Relaxed structures from a DFT study of CO2 adsorbed on Ru(0001) precovered with 5.9 O per nm²

They can include metastable forms and reference structures, such as a clean host or a free molecule. Learned potentials proposed many of the starting structures, and made any amorphous part.

A slab (CO8Ru64), relaxed in rev-vdW-DF2 with the first 32 atoms held:
73
Lattice="10.8425 0 0 -5.4212 9.3898 0 0 0 22.5" pbc="T T F"
Ru 0 1.565 6
Ru 2.711 1.565 6
Ru 5.421 1.565 6
Ru 8.132 1.565 6
Ru -1.355 3.912 6
Ru 1.355 3.912 6
Ru 4.066 3.912 6
Ru 6.777 3.912 6
Ru -2.711 6.26 6
Ru 0 6.26 6
Ru 2.711 6.26 6
Ru 5.421 6.26 6
Ru -4.066 8.607 6
Ru -1.355 8.607 6
Ru 1.355 8.607 6
Ru 4.066 8.607 6
Ru 1.355 0.783 8.138
Ru 4.066 0.783 8.138
Ru 6.777 0.783 8.138
Ru 9.487 0.783 8.138
Ru 0 3.13 8.138
Ru 2.711 3.13 8.138
Ru 5.421 3.13 8.138
Ru 8.132 3.13 8.138
Ru -1.355 5.477 8.138
Ru 1.355 5.477 8.138
Ru 4.066 5.477 8.138
Ru 6.777 5.477 8.138
Ru -2.711 7.825 8.138
Ru 0 7.825 8.138
Ru 2.711 7.825 8.138
Ru 5.421 7.825 8.138
Ru 0.004 1.544 10.256
Ru 5.427 1.543 10.288
Ru 2.709 1.558 10.251
Ru 8.143 1.552 10.25
Ru -1.371 3.926 10.291
Ru 1.368 3.933 10.303
Ru 4.055 3.937 10.292
Ru 6.791 3.93 10.282
Ru -2.706 6.236 10.287
Ru 0.012 6.248 10.251
Ru 2.715 6.237 10.257
Ru 5.421 6.253 10.251
Ru -4.078 8.633 10.288
Ru -1.341 8.623 10.277
Ru 1.339 8.621 10.289
Ru 4.079 8.629 10.305
Ru 5.413 3.15 12.32
Ru -2.72 7.849 12.297
Ru 4.149 0.741 12.381
Ru 6.703 0.729 12.382
Ru 0.005 3.172 12.366
Ru 2.735 3.18 12.365
Ru 8.109 3.22 12.38
Ru -1.434 5.429 12.39
Ru 1.375 5.427 12.446
Ru 6.87 5.448 12.383
Ru 4.022 5.45 12.432
Ru -0.033 7.915 12.384
Ru 2.713 7.869 12.368
Ru 5.451 7.878 12.372
Ru 1.325 0.743 12.451
Ru 9.505 0.732 12.451
O 2.819 1.59 13.576
O 8.025 1.608 13.57
O -0.097 6.297 13.56
O 5.513 6.27 13.557
O -0.005 1.67 13.653
O 2.702 6.37 13.655
O 5.427 3.17 14.756
C 5.418 2.195 15.421
O 5.408 1.252 16.098

A slab (CO8Ru64), relaxed in rev-vdW-DF2 with the first 32 atoms held:
73
Lattice="10.8425 0 0 -5.4212 9.3898 0 0 0 22.5" pbc="T T F"
Ru 0 1.565 6
Ru 2.711 1.565 6
Ru 5.421 1.565 6
Ru 8.132 1.565 6
Ru -1.355 3.912 6
Ru 1.355 3.912 6
Ru 4.066 3.912 6
Ru 6.777 3.912 6
Ru -2.711 6.26 6
Ru 0 6.26 6
Ru 2.711 6.26 6
Ru 5.421 6.26 6
Ru -4.066 8.607 6
Ru -1.355 8.607 6
Ru 1.355 8.607 6
Ru 4.066 8.607 6
Ru 1.355 0.783 8.138
Ru 4.066 0.783 8.138
Ru 6.777 0.783 8.138
Ru 9.487 0.783 8.138
Ru 0 3.13 8.138
Ru 2.711 3.13 8.138
Ru 5.421 3.13 8.138
Ru 8.132 3.13 8.138
Ru -1.355 5.477 8.138
Ru 1.355 5.477 8.138
Ru 4.066 5.477 8.138
Ru 6.777 5.477 8.138
Ru -2.711 7.825 8.138
Ru 0 7.825 8.138
Ru 2.711 7.825 8.138
Ru 5.421 7.825 8.138
Ru 8.14 1.554 10.242
Ru 0.005 1.551 10.251
Ru 2.705 1.552 10.282
Ru 5.436 1.551 10.269
Ru -1.348 3.932 10.308
Ru 1.363 3.923 10.295
Ru 4.06 3.935 10.273
Ru 6.779 3.925 10.29
Ru -2.707 6.24 10.26
Ru 0.003 6.248 10.269
Ru 2.715 6.249 10.262
Ru 5.426 6.246 10.256
Ru -4.065 8.624 10.278
Ru -1.351 8.609 10.264
Ru 1.357 8.632 10.282
Ru 4.057 8.632 10.302
Ru 4.037 0.722 12.344
Ru 2.729 3.15 12.311
Ru 5.411 3.159 12.329
Ru 1.415 0.736 12.382
Ru 9.484 0.736 12.434
Ru 0.036 3.187 12.377
Ru 8.129 3.18 12.369
Ru -1.35 5.433 12.447
Ru 1.353 5.431 12.439
Ru 6.794 5.441 12.427
Ru 4.062 5.451 12.418
Ru -2.727 7.897 12.365
Ru 0.004 7.877 12.365
Ru 2.707 7.89 12.373
Ru 5.411 7.869 12.36
Ru 6.721 0.763 12.49
O 0.103 1.607 13.575
O 8.137 1.646 13.614
O -2.705 6.341 13.605
O 0.006 6.327 13.618
O 2.713 6.325 13.601
O 5.43 6.306 13.597
C 5.384 1.489 14.025
O 5.561 2.705 14.393
O 4.475 0.7 14.459

A slab (CO8Ru64), relaxed in rev-vdW-DF2 with the first 32 atoms held:
73
Lattice="10.8425 0 0 -5.4212 9.3898 0 0 0 22.5" pbc="T T F"
Ru 0 1.565 6
Ru 2.711 1.565 6
Ru 5.421 1.565 6
Ru 8.132 1.565 6
Ru -1.355 3.912 6
Ru 1.355 3.912 6
Ru 4.066 3.912 6
Ru 6.777 3.912 6
Ru -2.711 6.26 6
Ru 0 6.26 6
Ru 2.711 6.26 6
Ru 5.421 6.26 6
Ru -4.066 8.607 6
Ru -1.355 8.607 6
Ru 1.355 8.607 6
Ru 4.066 8.607 6
Ru 1.355 0.783 8.138
Ru 4.066 0.783 8.138
Ru 6.777 0.783 8.138
Ru 9.487 0.783 8.138
Ru 0 3.13 8.138
Ru 2.711 3.13 8.138
Ru 5.421 3.13 8.138
Ru 8.132 3.13 8.138
Ru -1.355 5.477 8.138
Ru 1.355 5.477 8.138
Ru 4.066 5.477 8.138
Ru 6.777 5.477 8.138
Ru -2.711 7.825 8.138
Ru 0 7.825 8.138
Ru 2.711 7.825 8.138
Ru 5.421 7.825 8.138
Ru 2.71 1.556 10.247
Ru 8.144 1.555 10.245
Ru 2.723 6.247 10.249
Ru 0.003 1.539 10.26
Ru 5.424 1.547 10.29
Ru -1.361 3.927 10.291
Ru 1.362 3.924 10.292
Ru 4.057 3.937 10.297
Ru 6.783 3.937 10.296
Ru -2.711 6.247 10.251
Ru 0.003 6.236 10.287
Ru 5.425 6.245 10.256
Ru -4.059 8.629 10.309
Ru -1.364 8.623 10.27
Ru 1.363 8.622 10.268
Ru 4.056 8.63 10.31
Ru 5.42 3.151 12.333
Ru 0 7.889 12.305
Ru 4.139 0.733 12.379
Ru 6.712 0.736 12.374
Ru 0 3.216 12.392
Ru 2.74 3.167 12.359
Ru 8.1 3.162 12.356
Ru -1.273 5.427 12.399
Ru 1.28 5.429 12.396
Ru 4.064 5.445 12.424
Ru 6.782 5.447 12.422
Ru -2.684 7.867 12.365
Ru 2.682 7.867 12.365
Ru 5.42 7.874 12.381
Ru 1.35 0.734 12.453
Ru 9.496 0.733 12.455
O 2.825 1.594 13.588
O 8.026 1.594 13.591
O 0.004 1.669 13.631
O -2.601 6.285 13.579
O 2.61 6.288 13.58
O 5.426 6.329 13.623
O 5.426 3.141 14.78
C 5.438 2.163 15.44
O 5.448 1.217 16.113

A slab (CO8Ru64), relaxed in rev-vdW-DF2 with the first 32 atoms held:
73
Lattice="10.8425 0 0 -5.4212 9.3898 0 0 0 22.5" pbc="T T F"
Ru 0 1.565 6
Ru 2.711 1.565 6
Ru 5.421 1.565 6
Ru 8.132 1.565 6
Ru -1.355 3.912 6
Ru 1.355 3.912 6
Ru 4.066 3.912 6
Ru 6.777 3.912 6
Ru -2.711 6.26 6
Ru 0 6.26 6
Ru 2.711 6.26 6
Ru 5.421 6.26 6
Ru -4.066 8.607 6
Ru -1.355 8.607 6
Ru 1.355 8.607 6
Ru 4.066 8.607 6
Ru 1.355 0.783 8.138
Ru 4.066 0.783 8.138
Ru 6.777 0.783 8.138
Ru 9.487 0.783 8.138
Ru 0 3.13 8.138
Ru 2.711 3.13 8.138
Ru 5.421 3.13 8.138
Ru 8.132 3.13 8.138
Ru -1.355 5.477 8.138
Ru 1.355 5.477 8.138
Ru 4.066 5.477 8.138
Ru 6.777 5.477 8.138
Ru -2.711 7.825 8.138
Ru 0 7.825 8.138
Ru 2.711 7.825 8.138
Ru 5.421 7.825 8.138
Ru 5.417 1.563 10.234
Ru 5.435 6.246 10.248
Ru 2.704 1.538 10.259
Ru 8.121 1.542 10.288
Ru 0.017 1.554 10.253
Ru -1.351 3.934 10.29
Ru 1.347 3.926 10.294
Ru 4.071 3.921 10.292
Ru 6.767 3.931 10.287
Ru -2.707 6.245 10.259
Ru -0.001 6.249 10.253
Ru 2.716 6.238 10.288
Ru -4.075 8.625 10.306
Ru -1.343 8.627 10.309
Ru 1.34 8.643 10.283
Ru 4.074 8.618 10.259
Ru 8.128 3.163 12.309
Ru 2.717 7.868 12.309
Ru 4.057 0.734 12.445
Ru 9.459 0.766 12.351
Ru -0.039 3.175 12.365
Ru 2.706 3.218 12.393
Ru 5.455 3.166 12.365
Ru -1.359 5.432 12.434
Ru 1.437 5.425 12.393
Ru 3.996 5.42 12.39
Ru 6.785 5.428 12.437
Ru -2.711 7.881 12.381
Ru 0.011 7.866 12.367
Ru 5.406 7.861 12.358
Ru 1.368 0.73 12.451
Ru 6.868 0.737 12.467
O -0.08 1.604 13.583
O 5.459 1.624 13.58
O 2.711 1.673 13.623
O -2.705 6.345 13.624
O 0.1 6.282 13.565
O 5.329 6.282 13.565
C 7.68 0.034 14.434
O 2.631 8.191 14.353
O 7.597 0.808 15.347

A slab (CO8Ru64), relaxed in rev-vdW-DF2 with the first 32 atoms held:
73
Lattice="10.8425 0 0 -5.4212 9.3898 0 0 0 22.5" pbc="T T F"
Ru 0 1.565 6
Ru 2.711 1.565 6
Ru 5.421 1.565 6
Ru 8.132 1.565 6
Ru -1.355 3.912 6
Ru 1.355 3.912 6
Ru 4.066 3.912 6
Ru 6.777 3.912 6
Ru -2.711 6.26 6
Ru 0 6.26 6
Ru 2.711 6.26 6
Ru 5.421 6.26 6
Ru -4.066 8.607 6
Ru -1.355 8.607 6
Ru 1.355 8.607 6
Ru 4.066 8.607 6
Ru 1.355 0.783 8.138
Ru 4.066 0.783 8.138
Ru 6.777 0.783 8.138
Ru 9.487 0.783 8.138
Ru 0 3.13 8.138
Ru 2.711 3.13 8.138
Ru 5.421 3.13 8.138
Ru 8.132 3.13 8.138
Ru -1.355 5.477 8.138
Ru 1.355 5.477 8.138
Ru 4.066 5.477 8.138
Ru 6.777 5.477 8.138
Ru -2.711 7.825 8.138
Ru 0 7.825 8.138
Ru 2.711 7.825 8.138
Ru 5.421 7.825 8.138
Ru -2.71 6.247 10.246
Ru 5.434 6.249 10.247
Ru 0.005 1.548 10.255
Ru 2.715 1.545 10.255
Ru 8.138 1.549 10.259
Ru 5.424 1.552 10.257
Ru -1.353 3.93 10.289
Ru 1.356 3.922 10.269
Ru 4.065 3.93 10.29
Ru 6.774 3.941 10.306
Ru 0.003 6.246 10.283
Ru 2.72 6.247 10.274
Ru -4.068 8.626 10.306
Ru -1.354 8.624 10.294
Ru 1.355 8.627 10.282
Ru 4.062 8.622 10.289
Ru 1.373 5.455 12.331
Ru 0.035 7.826 12.341
Ru 2.68 7.825 12.31
Ru 1.361 0.74 12.445
Ru 9.495 0.744 12.435
Ru 4.053 0.752 12.425
Ru 6.786 0.753 12.42
Ru -0.004 3.228 12.385
Ru 2.715 3.227 12.387
Ru 5.426 3.172 12.367
Ru 8.124 3.171 12.364
Ru -1.291 5.436 12.386
Ru 3.996 5.441 12.393
Ru 6.791 5.429 12.442
Ru -2.69 7.871 12.364
Ru 5.392 7.876 12.372
O 0.011 1.646 13.603
O 5.421 1.603 13.61
O 8.142 1.62 13.615
O 2.711 1.651 13.611
O -2.604 6.321 13.603
O 5.338 6.303 13.581
O -0.026 7.849 14.837
C -0.925 8.285 15.464
O -1.799 8.709 16.102
